Relaxed structures from a DFT study of interstitial W in Al5W (P6322)

They can include metastable forms and reference structures, such as a clean host or a free molecule. Learned potentials proposed many of the starting structures, and made any amorphous part.

A periodic cell (Al180W37), relaxed in r2SCAN:
217
Lattice="7.3038 -12.6506 0 -7.3038 -12.6506 0 0 0 -17.6674" pbc="T T T"
Al 0.823 -18.291 -17.661
Al -4.047 -15.44 -17.662
Al 0.826 -15.44 -17.662
Al -1.608 -14.072 -17.662
Al -4.083 -12.645 -17.665
Al 0.794 -12.643 -17.652
Al -1.614 -11.216 -17.662
Al 3.256 -11.223 -17.666
Al 0.82 -9.855 -17.663
Al -4.045 -7.008 -17.664
Al 0.819 -1.419 -17.663
W -0.011 -22.487 -15.468
Al 2.423 -21.075 -15.465
Al -0.01 -19.677 -15.46
W -2.443 -18.284 -15.483
W 2.436 -18.272 -15.465
Al -0.001 -16.868 -15.457
Al -2.428 -15.473 -15.48
Al 2.438 -15.465 -15.473
W -4.869 -14.051 -15.459
W -0.004 -14.062 -15.452
W 4.873 -14.053 -15.466
Al 2.438 -12.651 -15.458
Al -2.44 -12.646 -15.477
Al 7.3 -12.645 -15.461
Al 4.868 -11.252 -15.46
Al -4.897 -11.238 -15.478
Al -0.005 -11.247 -15.453
W -2.444 -9.832 -15.465
W 2.428 -9.844 -15.463
Al 4.872 -8.455 -15.497
Al -0.018 -8.438 -15.462
Al -2.438 -7.022 -15.459
Al 2.404 -7.034 -15.489
W -0.005 -5.631 -15.469
Al -2.428 -4.224 -15.469
Al 2.425 -4.225 -15.468
Al 0.004 -2.811 -15.466
Al 3.981 -7.101 -13.356
Al 1.574 -22.485 -13.263
Al -0.815 -21.065 -13.259
Al 1.586 -19.64 -13.25
Al -0.835 -18.272 -13.258
Al -3.243 -16.874 -13.3
Al 1.643 -16.867 -13.27
Al -5.68 -15.456 -13.253
Al 4.087 -15.45 -13.289
Al -3.26 -14.109 -13.3
Al 1.621 -14.084 -13.264
Al -5.665 -12.656 -13.252
Al -0.776 -12.681 -13.254
Al -3.323 -11.161 -13.324
Al 6.478 -11.224 -13.25
Al 4.028 -9.892 -13.265
Al 1.607 -8.465 -13.266
Al -3.243 -8.401 -13.261
Al 1.607 -5.646 -13.261
Al -0.772 -4.22 -13.271
Al -0.798 -1.421 -13.268
Al 4.032 -18.272 -13.245
Al -0.818 -15.459 -13.248
Al 4.076 -12.675 -13.245
Al 1.596 -11.252 -13.247
Al -0.845 -9.884 -13.246
Al -0.831 -7.012 -13.249
Al -2.587 -18.459 -11.271
Al -2.56 -12.534 -11.287
Al 2.403 -21.05 -11.06
W -2.456 -15.481 -11.097
W 2.552 -15.466 -11.136
Al 4.922 -14.064 -11.062
Al -7.285 -12.649 -11.051
W -4.911 -11.2 -11.073
Al 2.402 -9.878 -11.052
Al -2.478 -9.799 -11.055
Al 4.83 -8.501 -11.068
W 2.379 -7.092 -11.077
Al 0.013 -5.629 -11.053
Al -2.382 -4.212 -11.078
W 0.025 -2.808 -11.052
Al -0.026 -22.473 -11.048
W -0.045 -19.643 -11.012
Al 2.41 -18.248 -11.035
Al -4.852 -16.862 -11.014
Al 0.013 -16.821 -11.003
Al -4.848 -14.08 -11.022
Al 0.02 -14.141 -10.973
Al 2.425 -12.682 -11.043
W -0.034 -11.31 -11.004
W 4.859 -11.264 -11.044
Al -0.032 -8.463 -11.049
W -2.45 -7.016 -11.035
Al -1.831 -17.498 -9.25
Al -1.809 -13.53 -9.181
Al 1.34 -15.439 -8.924
Al 3.42 -14.015 -8.85
Al 0.801 -23.852 -8.845
Al 0.813 -21.075 -8.845
Al -1.605 -19.915 -8.781
Al 3.24 -19.654 -8.826
Al 0.763 -18.21 -8.768
Al 3.385 -16.933 -8.845
Al -3.809 -15.459 -8.775
Al -6.438 -14.095 -8.836
Al 0.78 -12.671 -8.778
Al 5.723 -12.653 -8.834
Al -4.176 -12.574 -8.846
Al 3.252 -11.238 -8.83
Al -1.645 -11.047 -8.824
Al 0.824 -9.864 -8.831
Al 5.671 -9.921 -8.831
Al -4.079 -9.818 -8.837
Al 3.199 -8.473 -8.84
Al -1.667 -8.38 -8.819
Al 0.789 -7.046 -8.844
Al 3.128 -5.737 -8.84
Al -1.567 -5.636 -8.836
Al 0.819 -4.204 -8.845
Al -1.561 -2.793 -8.837
W -0.925 -15.554 -8.288
W -2.431 -18.253 -6.679
W -0.009 -22.463 -6.635
Al 2.438 -21.06 -6.61
Al 0.007 -19.684 -6.606
W 2.479 -18.269 -6.611
Al 2.553 -15.447 -6.601
W -4.88 -14.028 -6.609
W 4.927 -14.048 -6.607
Al 2.475 -12.659 -6.618
Al -7.283 -12.64 -6.622
Al -2.441 -12.625 -6.65
Al 4.878 -11.252 -6.616
Al -4.876 -11.217 -6.617
Al -0.019 -11.235 -6.614
W -2.446 -9.804 -6.605
W 2.432 -9.849 -6.62
Al 4.838 -8.455 -6.573
Al -0.001 -8.436 -6.612
Al -2.427 -7.013 -6.616
Al 2.438 -7.044 -6.62
W 0.024 -5.62 -6.629
Al -2.374 -4.218 -6.599
Al 2.429 -4.223 -6.624
Al 0.033 -2.801 -6.62
Al 0.117 -16.944 -6.471
Al -2.573 -15.427 -6.459
W 0.032 -14.034 -6.533
Al -0.815 -23.869 -4.416
Al 1.612 -22.491 -4.412
Al -0.788 -21.085 -4.405
Al -3.255 -19.651 -4.423
Al 1.621 -19.646 -4.403
Al -0.844 -18.303 -4.394
Al -3.227 -16.886 -4.376
Al 1.702 -16.85 -4.382
Al -5.672 -15.432 -4.404
Al -0.814 -15.416 -4.353
Al 4.102 -15.435 -4.391
Al 1.647 -14.072 -4.384
Al -3.265 -14.022 -4.365
Al -5.658 -12.632 -4.404
Al -0.805 -12.62 -4.382
Al 4.1 -12.649 -4.401
Al 1.6 -11.253 -4.423
Al -3.261 -11.214 -4.409
Al 4.034 -9.87 -4.402
Al -0.824 -9.845 -4.402
Al -3.224 -8.417 -4.408
Al 1.645 -8.443 -4.411
Al -0.811 -7.006 -4.412
Al -3.232 -5.634 -4.403
Al 1.618 -5.64 -4.412
Al -0.765 -4.209 -4.407
Al -0.791 -1.412 -4.408
Al 0.004 -25.291 -2.203
Al 0.003 -22.482 -2.209
W 0.002 -19.669 -2.207
Al -2.434 -18.27 -2.201
Al 2.446 -18.274 -2.196
Al -4.871 -16.858 -2.193
Al 0.011 -16.866 -2.178
W -2.43 -15.452 -2.186
W 2.446 -15.459 -2.204
Al -4.873 -14.048 -2.192
Al 0.008 -14.038 -2.184
Al 4.883 -14.047 -2.198
Al -2.432 -12.633 -2.186
Al 2.443 -12.64 -2.198
W -4.87 -11.233 -2.202
W 0.003 -11.232 -2.192
W 4.875 -11.238 -2.205
Al -2.436 -9.831 -2.201
Al 2.431 -9.84 -2.206
Al -4.868 -8.429 -2.203
Al 0.003 -8.43 -2.203
Al 4.866 -8.43 -2.207
W -2.429 -7.024 -2.205
W 2.439 -7.025 -2.216
Al 0.007 -5.618 -2.208
Al -2.421 -4.213 -2.197
W 0.008 -2.805 -2.204
Al 0.815 -23.871 -0.007
Al 0.791 -21.08 -0.001
Al -1.612 -19.662 -0.006
Al -1.644 -16.867 0
Al 3.229 -16.864 -0.001
Al 3.26 -14.07 0
Al 5.663 -12.647 0.001
Al -4.052 -9.852 0.001
Al 5.693 -9.86 -0.01
Al -1.646 -8.428 0
Al 3.221 -8.433 -0.009
Al 0.814 -7.01 -0.01
Al -1.612 -5.641 -0.001
Al 3.251 -5.642 -0.006
Al 0.788 -4.214 -0.001
Al -1.61 -2.791 0

A periodic cell (Al180W37), relaxed in r2SCAN:
217
Lattice="7.3038 -12.6506 0 -7.3038 -12.6506 0 0 0 -17.6674" pbc="T T T"
Al -1.622 -16.726 -17.661
Al -4.155 -12.341 -17.652
Al -1.639 -8.397 -17.658
W -1.053 -13.54 -17.57
Al -1.588 -11.057 -17.648
Al -1.745 -5.706 -17.64
Al 0.451 -4.416 -17.62
Al 0.695 -1.278 -17.625
Al -3.175 -14.552 -17.467
Al -4.843 -16.832 -15.585
W 0 -22.456 -15.456
Al -2.431 -21.058 -15.461
Al 0.003 -19.651 -15.46
W 2.458 -18.268 -15.456
W -2.42 -18.239 -15.476
W -4.892 -14.051 -15.51
W 4.919 -14.05 -15.452
Al -2.452 -12.629 -15.475
Al -0.011 -11.278 -15.484
Al 4.895 -11.218 -15.452
W 2.423 -9.86 -15.48
Al 2.435 -7.005 -15.474
Al 0.018 -2.818 -15.464
Al 0.005 -25.257 -15.423
Al 2.425 -21.051 -15.44
Al 0.068 -16.868 -15.434
Al -2.294 -15.48 -15.36
Al 2.49 -15.453 -15.448
W 0.124 -14.068 -15.356
Al 2.533 -12.667 -15.386
Al -4.889 -11.191 -15.433
W -2.446 -9.805 -15.441
Al -0.007 -8.445 -15.448
Al -2.442 -7.042 -15.438
W -0.031 -5.661 -15.419
Al -2.417 -4.211 -15.441
Al -0.783 -21.066 -13.25
Al -3.249 -19.644 -13.263
Al -3.231 -16.864 -13.255
Al -5.669 -15.457 -13.28
Al -3.245 -14.069 -13.263
Al -5.64 -12.651 -13.251
Al -3.248 -11.216 -13.251
Al 1.618 -11.236 -13.252
Al 4.046 -9.845 -13.256
Al 1.651 -8.422 -13.268
Al 1.634 -5.627 -13.274
Al -0.805 -23.85 -13.237
Al 1.618 -22.485 -13.236
Al 1.622 -19.641 -13.242
Al -0.814 -18.274 -13.243
Al 1.673 -16.847 -13.241
Al -0.775 -15.443 -13.185
Al 4.094 -15.441 -13.231
Al 1.674 -14.077 -13.196
Al -0.771 -12.65 -13.227
Al 4.134 -12.646 -13.227
Al -0.805 -9.858 -13.249
Al -3.225 -8.431 -13.233
Al -0.816 -7.022 -13.238
Al -3.232 -5.636 -13.245
Al -0.769 -4.214 -13.245
Al -0.782 -1.425 -13.249
Al -2.423 -21.076 -11.05
Al -4.859 -16.864 -11.056
Al -4.855 -14.058 -11.051
Al 2.444 -9.835 -11.053
W 2.448 -7.026 -11.053
Al 0.02 -5.625 -11.05
Al 0.013 -22.48 -11.04
W 0.013 -19.674 -11.043
Al -2.422 -18.267 -11.049
Al 2.454 -18.269 -11.037
Al 0.024 -16.872 -11.022
W -2.42 -15.457 -11.039
W 2.461 -15.461 -11.029
Al 4.897 -14.055 -11.032
Al 0.023 -14.048 -11.016
Al -2.421 -12.653 -11.038
Al -7.283 -12.643 -11.04
Al 2.461 -12.64 -11.026
W -4.854 -11.241 -11.047
W 0.013 -11.246 -11.042
W 4.888 -11.235 -11.043
Al -2.42 -9.842 -11.037
Al -4.857 -8.427 -11.036
Al 0.017 -8.437 -11.049
W -2.421 -7.03 -11.04
Al -2.413 -4.219 -11.036
W 0.02 -2.808 -11.043
Al -4.033 -18.293 -8.851
Al 3.242 -8.441 -8.854
Al -1.595 -22.504 -8.841
Al 0.804 -21.082 -8.837
Al -1.6 -19.661 -8.844
Al 0.838 -18.29 -8.832
Al -1.63 -16.866 -8.838
Al 3.245 -16.866 -8.831
Al -4.031 -15.442 -8.844
Al 0.844 -15.439 -8.824
Al -6.463 -14.075 -8.839
Al -1.594 -14.069 -8.833
Al 3.279 -14.075 -8.832
Al -4.06 -12.65 -8.839
Al 0.807 -12.646 -8.825
Al 5.678 -12.646 -8.837
Al -6.462 -11.224 -8.838
Al -1.601 -11.229 -8.832
Al 3.274 -11.223 -8.839
Al -4.031 -9.855 -8.838
Al 0.834 -9.861 -8.838
Al -1.63 -8.435 -8.837
Al -4.035 -7.007 -8.837
Al 0.835 -7.015 -8.848
Al -1.6 -5.644 -8.841
Al 0.804 -4.22 -8.846
Al -1.594 -2.795 -8.833
Al -4.86 -16.874 -6.66
Al 2.457 -7.055 -6.662
W 0.014 -22.49 -6.635
Al -2.418 -21.089 -6.639
Al 0.012 -19.678 -6.638
W -2.422 -18.28 -6.641
W 2.449 -18.27 -6.628
Al 0.014 -16.86 -6.63
Al 2.456 -15.461 -6.628
Al -2.412 -15.444 -6.644
W -4.853 -14.059 -6.636
W 0.02 -14.056 -6.62
W 4.89 -14.055 -6.627
Al -7.29 -12.653 -6.644
Al 2.455 -12.653 -6.634
Al -2.42 -12.647 -6.615
Al 0.009 -11.253 -6.625
Al -4.846 -11.24 -6.637
Al 4.886 -11.244 -6.637
W -2.423 -9.839 -6.628
W 2.45 -9.85 -6.635
Al -4.857 -8.43 -6.639
Al 0.01 -8.444 -6.641
Al -2.43 -7.029 -6.634
W 0.002 -5.631 -6.646
Al -2.416 -4.221 -6.627
Al 0.016 -2.816 -6.626
Al -3.162 -16.852 -4.5
Al -5.65 -12.619 -4.457
Al 1.582 -5.745 -4.521
Al -0.804 -23.866 -4.435
Al -0.782 -21.076 -4.436
Al -3.243 -19.66 -4.436
Al 1.621 -19.652 -4.434
Al -0.801 -18.288 -4.433
Al 1.659 -16.862 -4.425
Al -5.662 -15.415 -4.433
Al -0.803 -15.433 -4.409
Al 4.076 -15.444 -4.422
Al -3.238 -14.061 -4.414
Al 1.633 -14.076 -4.421
Al -0.789 -12.667 -4.399
Al 4.116 -12.652 -4.437
Al -3.233 -11.24 -4.405
Al 1.616 -11.243 -4.427
Al -0.814 -9.875 -4.423
Al 4.061 -9.853 -4.431
Al -5.679 -9.843 -4.442
Al 1.654 -8.476 -4.436
Al -3.226 -8.444 -4.427
Al -0.841 -7.036 -4.441
Al -3.244 -5.641 -4.42
Al -0.753 -4.217 -4.41
Al -0.788 -1.432 -4.417
Al 2.455 -4.437 -2.542
Al -4.851 -13.92 -2.252
Al 2.51 -12.651 -2.263
Al 0.006 -25.262 -2.235
Al 0.008 -22.456 -2.23
Al -2.426 -21.072 -2.228
Al 2.424 -21.059 -2.243
W 0.005 -19.666 -2.222
Al -2.398 -18.268 -2.222
Al 2.438 -18.26 -2.219
Al 0.001 -16.859 -2.213
W -2.513 -15.508 -2.236
W 2.483 -15.47 -2.227
Al 0.064 -14.072 -2.184
Al 4.913 -14.053 -2.22
W 0.017 -11.256 -2.192
W -4.883 -11.196 -2.233
W 4.9 -11.231 -2.229
Al 2.456 -9.856 -2.224
Al -2.444 -9.838 -2.22
Al -0.005 -8.457 -2.241
W 2.435 -7.086 -2.244
W -2.443 -7.042 -2.216
Al -0.015 -5.685 -2.225
Al -2.409 -4.229 -2.209
Al -2.406 -12.687 -2.101
W 0.086 -2.817 -2.146
Al -4.948 -15.779 -0.514
Al -4.042 -18.273 -0.065
Al 0.777 -23.794 -0.011
Al -1.591 -22.445 -0.014
Al 0.784 -21.036 -0.004
Al -1.606 -19.608 -0.012
Al 3.208 -19.646 -0.011
Al 0.803 -18.239 -0.005
Al 3.215 -16.858 -0.005
Al 0.859 -15.389 -0.013
Al 5.651 -15.42 -0.007
Al 3.311 -14.063 -0.002
Al 5.657 -12.603 -0.001
Al 1.132 -12.466 -0.001
Al 3.367 -11.162 -0.011
Al 0.863 -9.773 -0.029
Al -4.057 -9.735 -0.012
Al 3.247 -8.404 -0.007
Al 0.824 -7.04 0.001

A periodic cell (Al180W37), relaxed in r2SCAN:
217
Lattice="7.3038 -12.6506 0 -7.3038 -12.6506 0 0 0 -17.6674" pbc="T T T"
Al -1.584 -22.489 -17.658
Al -1.611 -19.636 -17.654
Al -6.446 -14.069 -17.659
Al -1.582 -14.034 -17.661
Al -4.05 -12.642 -17.663
Al 0.864 -9.844 -17.658
Al -1.58 -5.621 -17.663
Al -1.579 -2.784 -17.656
Al 0.796 -21.083 -17.637
Al 3.247 -19.63 -17.644
Al 0.834 -18.276 -17.637
Al -1.6 -16.812 -17.632
Al 3.267 -16.847 -17.647
Al 0.877 -15.39 -17.637
Al 3.304 -14.042 -17.645
Al 5.7 -12.642 -17.645
Al -6.463 -11.235 -17.646
Al 3.301 -11.215 -17.635
Al -4.051 -9.866 -17.637
Al -1.705 -8.398 -17.599
Al 0.88 -6.968 -17.637
W -2.411 -18.245 -15.457
Al -4.844 -16.847 -15.456
W -4.844 -14.039 -15.46
W 0.024 -14.031 -15.458
W 4.89 -14.037 -15.451
Al -2.413 -12.622 -15.455
Al 0.018 -11.221 -15.462
W -2.42 -9.819 -15.452
W 2.453 -9.814 -15.453
Al 2.465 -7.005 -15.456
W 0.018 -5.605 -15.457
Al 0.022 -2.796 -15.458
W 0.017 -22.474 -15.45
Al -2.416 -21.068 -15.446
Al 0.01 -19.657 -15.442
W 2.446 -18.246 -15.45
Al 0.025 -16.841 -15.43
Al -2.415 -15.43 -15.448
Al 2.459 -15.437 -15.438
Al -7.283 -12.639 -15.444
Al 2.45 -12.627 -15.442
Al -4.852 -11.234 -15.445
Al 4.894 -11.223 -15.445
Al -4.858 -8.414 -15.435
Al 0.015 -8.408 -15.437
Al -2.428 -6.99 -15.437
Al -2.413 -4.197 -15.449
Al -3.24 -19.636 -13.251
Al -3.208 -16.843 -13.252
Al -5.677 -15.42 -13.256
Al 1.658 -8.411 -13.25
Al 1.625 -5.618 -13.257
Al -0.78 -4.195 -13.252
Al -0.806 -23.855 -13.243
Al -0.777 -21.064 -13.241
Al 1.622 -19.635 -13.237
Al -0.806 -18.267 -13.245
Al 4.054 -18.266 -13.234
Al 1.659 -16.844 -13.235
Al -0.804 -15.418 -13.243
Al 4.063 -15.422 -13.243
Al -3.24 -14.049 -13.249
Al 1.627 -14.05 -13.243
Al -5.643 -12.632 -13.247
Al -0.775 -12.628 -13.249
Al 4.095 -12.628 -13.246
Al -3.242 -11.203 -13.245
Al 1.626 -11.202 -13.246
Al -5.68 -9.838 -13.243
Al -0.812 -9.839 -13.249
Al 4.058 -9.835 -13.242
Al -3.213 -8.412 -13.242
Al -0.81 -6.987 -13.244
Al -0.81 -1.404 -13.25
Al -2.416 -18.249 -11.061
Al -4.869 -16.834 -11.061
W 2.438 -7.008 -11.062
Al 0.005 -5.596 -11.052
W 0.004 -2.787 -11.05
Al 0.006 -22.463 -11.039
Al -2.431 -21.06 -11.04
Al 2.438 -21.059 -11.037
W 0.006 -19.656 -11.035
Al 2.437 -18.252 -11.027
Al 0.015 -16.842 -11.028
Al 4.875 -16.847 -11.039
W -2.422 -15.437 -11.047
W 2.448 -15.436 -11.038
Al -4.858 -14.033 -11.047
Al 0.016 -14.032 -11.045
Al 4.879 -14.038 -11.044
Al -7.293 -12.629 -11.049
Al -2.424 -12.626 -11.046
Al 2.45 -12.624 -11.043
W -4.862 -11.221 -11.041
W 0.01 -11.221 -11.044
W 4.877 -11.225 -11.041
Al -2.426 -9.814 -11.041
Al 2.437 -9.814 -11.033
Al 0.004 -8.424 -11.047
W -2.429 -7.01 -11.035
Al -4.035 -18.237 -8.907
Al -1.595 -14.04 -8.851
Al 5.672 -12.646 -8.851
Al 0.785 -6.996 -8.875
Al 0.818 -23.856 -8.844
Al -1.611 -22.49 -8.834
Al 0.777 -21.052 -8.822
Al -1.61 -19.638 -8.84
Al 3.251 -19.635 -8.821
Al 0.806 -18.266 -8.814
Al 3.228 -16.857 -8.825
Al -1.624 -16.831 -8.847
Al -4.033 -15.423 -8.845
Al 0.835 -15.422 -8.828
Al -6.466 -14.061 -8.846
Al 3.276 -14.064 -8.844
Al -4.071 -12.627 -8.843
Al 0.801 -12.619 -8.841
Al -1.603 -11.203 -8.841
Al 3.261 -11.188 -8.83
Al -4.052 -9.838 -8.847
Al 0.827 -9.827 -8.812
Al -1.637 -8.413 -8.825
Al 3.227 -8.403 -8.832
Al -1.612 -5.625 -8.836
Al 0.802 -4.201 -8.848
Al -1.598 -2.784 -8.838
Al 2.37 -6.884 -6.8
Al 2.419 -21.077 -6.652
W -2.475 -18.215 -6.729
Al -2.413 -15.42 -6.652
Al 2.474 -12.654 -6.67
Al -2.426 -12.631 -6.651
Al 4.907 -11.283 -6.654
W -2.48 -9.83 -6.656
W -0.003 -22.483 -6.621
Al -2.417 -21.057 -6.62
Al -0.038 -19.631 -6.561
W 2.413 -18.247 -6.582
Al -4.84 -16.815 -6.643
Al -0.025 -16.815 -6.6
Al 2.446 -15.438 -6.627
W 4.892 -14.062 -6.631
W -4.86 -14.033 -6.629
W 0.022 -14.004 -6.642
Al -7.283 -12.659 -6.647
Al -4.888 -11.234 -6.644
Al 0.001 -11.216 -6.625
Al 0.001 -8.416 -6.559
Al -2.435 -7.018 -6.622
W -0.013 -5.605 -6.636
Al -2.422 -4.207 -6.635
Al 0.017 -2.811 -6.633
W 2.441 -9.809 -6.548
Al 3.019 -7.994 -4.71
Al -3.082 -16.829 -4.46
Al 1.66 -11.414 -4.463
Al 1.69 -5.668 -4.468
Al -0.731 -23.94 -4.406
Al -0.614 -21.128 -4.409
Al 1.774 -19.713 -4.392
Al 1.792 -16.776 -4.37
Al -5.654 -15.458 -4.428
Al -0.76 -15.453 -4.432
Al 4.124 -15.447 -4.403
Al -3.225 -14.089 -4.428
Al 1.659 -14.087 -4.414
Al -5.657 -12.687 -4.407
Al -0.788 -12.701 -4.419
Al 4.13 -12.739 -4.405
Al -3.347 -11.291 -4.442
Al 4.231 -10.113 -4.437
Al -1.106 -10.018 -4.449
Al -5.645 -9.879 -4.415
Al -3.22 -8.426 -4.418
Al -0.808 -7.006 -4.379
Al -3.188 -5.611 -4.419
Al -0.742 -4.221 -4.415
Al -0.772 -1.441 -4.419
Al -2.451 -19.332 -4.327
W -0.298 -18.196 -4.309
Al 1.033 -8.98 -4.066
Al -4.812 -16.875 -2.255
W 0.054 -11.162 -2.275
W 2.468 -7.04 -2.264
Al 0.03 -22.512 -2.192
Al -2.416 -21.111 -2.221
W 0.008 -19.689 -2.169
Al 2.447 -18.226 -2.188
W -2.404 -15.403 -2.19
W 2.517 -15.409 -2.166
Al -4.831 -14.057 -2.208
Al 4.932 -14.054 -2.19
Al 0.043 -14.009 -2.202
Al -7.266 -12.67 -2.18
Al -2.417 -12.621 -2.211
Al 2.491 -12.646 -2.181
W -4.858 -11.251 -2.196
W 4.916 -11.269 -2.186
Al 2.545 -9.869 -2.181
Al -2.479 -9.825 -2.192
Al -4.871 -8.448 -2.151
W -2.474 -6.997 -2.192
Al 0.049 -5.595 -2.215
Al -2.393 -4.202 -2.192
W 0.045 -2.808 -2.205
Al -2.336 -18.137 -2.138
Al 0.097 -16.749 -2.146
Al -0.133 -8.346 -1.981
Al -4.019 -18.271 -0.004
Al -4.021 -15.435 -0.003
Al 0.82 -12.608 -0.003
Al -1.578 -11.192 -0.011
Al 3.247 -8.409 0
Al 0.827 -4.196 -0.001
